Relaxed point defects in AlSb (P63mc)

Each is one defect in a periodic cell, named by the atoms that it adds and removes. Nearby atoms may have rearranged, and its site needn't be the most stable one. Unless it was free, the lattice is the bulk crystal's, which may come from another functional.

Be in place of one Al atom (Al47BeSb48, charge -1), relaxed in r2SCAN:
96
Lattice="0 0 14.3533 13.0616 7.5411 0 0 15.0823 0" pbc="T T T"
Al 6.52 6.278 0.001
Al 4.347 10.05 0.002
Be 13.057 10.049 0.009
Al 6.524 13.82 0.001
Al 13.054 17.591 0
Sb 0.01 2.519 2.518
Sb 2.176 6.286 2.68
Sb 6.537 6.286 2.69
Sb 10.894 6.3 2.682
Sb 0.011 10.065 2.689
Sb 4.364 10.06 2.691
Sb 8.724 10.054 2.68
Sb 2.191 13.841 2.682
Sb 6.545 13.828 2.689
Sb 10.904 13.827 2.683
Sb 4.358 17.596 2.683
Sb 8.718 17.601 2.687
Al 2.135 1.29 3.559
Al 0.007 4.974 3.56
Al 4.351 5.027 3.586
Al 8.722 5.037 3.589
Al 2.182 8.794 3.591
Al 6.545 8.804 3.591
Al 10.939 8.831 3.559
Al 0.008 12.584 3.586
Al 4.357 12.578 3.592
Al 8.724 12.568 3.586
Al 6.531 16.346 3.589
Al 10.894 16.336 3.589
Sb 2.157 1.257 6.249
Sb 4.343 5.016 6.276
Sb 8.704 5.024 6.278
Sb 2.167 8.785 6.279
Sb 6.525 8.795 6.279
Sb 10.887 8.796 6.251
Sb 13.051 12.548 6.251
Sb 4.34 12.563 6.28
Sb 8.701 12.561 6.276
Sb 6.515 16.337 6.278
Sb 10.876 16.323 6.277
Sb 13.052 20.108 6.276
Al 4.331 2.501 7.191
Al 2.158 6.266 7.186
Al 6.522 6.277 7.184
Al 10.88 6.292 7.189
Al 4.346 10.047 7.188
Al 8.715 10.044 7.186
Al 13.054 10.047 7.191
Al 2.167 13.834 7.187
Al 6.524 13.819 7.184
Al 10.889 13.807 7.189
Al 8.701 17.588 7.182
Al 13.054 17.59 7.184
Sb 0.009 2.518 9.862
Sb 4.349 2.512 9.878
Sb 2.169 6.279 9.873
Sb 6.538 6.288 9.869
Sb 10.896 6.309 9.877
Sb 0.012 10.062 9.869
Sb 4.364 10.06 9.874
Sb 8.734 10.052 9.873
Sb 6.545 13.826 9.869
Sb 10.91 13.822 9.877
Sb 2.186 13.851 9.873
Sb 8.717 17.603 9.868
Al 2.164 1.273 10.836
Al 0.006 5.009 10.837
Al 4.354 5.03 10.779
Al 8.719 5.037 10.776
Al 2.183 8.794 10.777
Al 6.546 8.805 10.777
Al 10.911 8.814 10.838
Al 0.009 12.58 10.778
Al 4.355 12.578 10.776
Al 8.721 12.567 10.78
Al 6.534 16.344 10.775
Al 10.893 16.34 10.775
Sb 2.02 1.333 13.51
Sb 4.341 5.016 13.462
Sb 8.715 5.036 13.46
Sb 2.165 8.77 13.461
Sb 6.544 8.802 13.462
Sb 11.03 8.879 13.514
Sb 13.05 12.392 13.512
Sb 4.327 12.577 13.459
Sb 8.701 12.56 13.461
Sb 6.5 16.343 13.458
Sb 10.879 16.308 13.458
Sb 13.051 20.108 13.461
Al 4.282 2.485 14.343
Al 2.12 6.232 14.341
Al 10.892 6.345 14.341
Al 8.769 10.028 14.341
Al 10.925 13.773 14.343
Al 2.155 13.883 14.343
Al 8.7 17.589 14.352
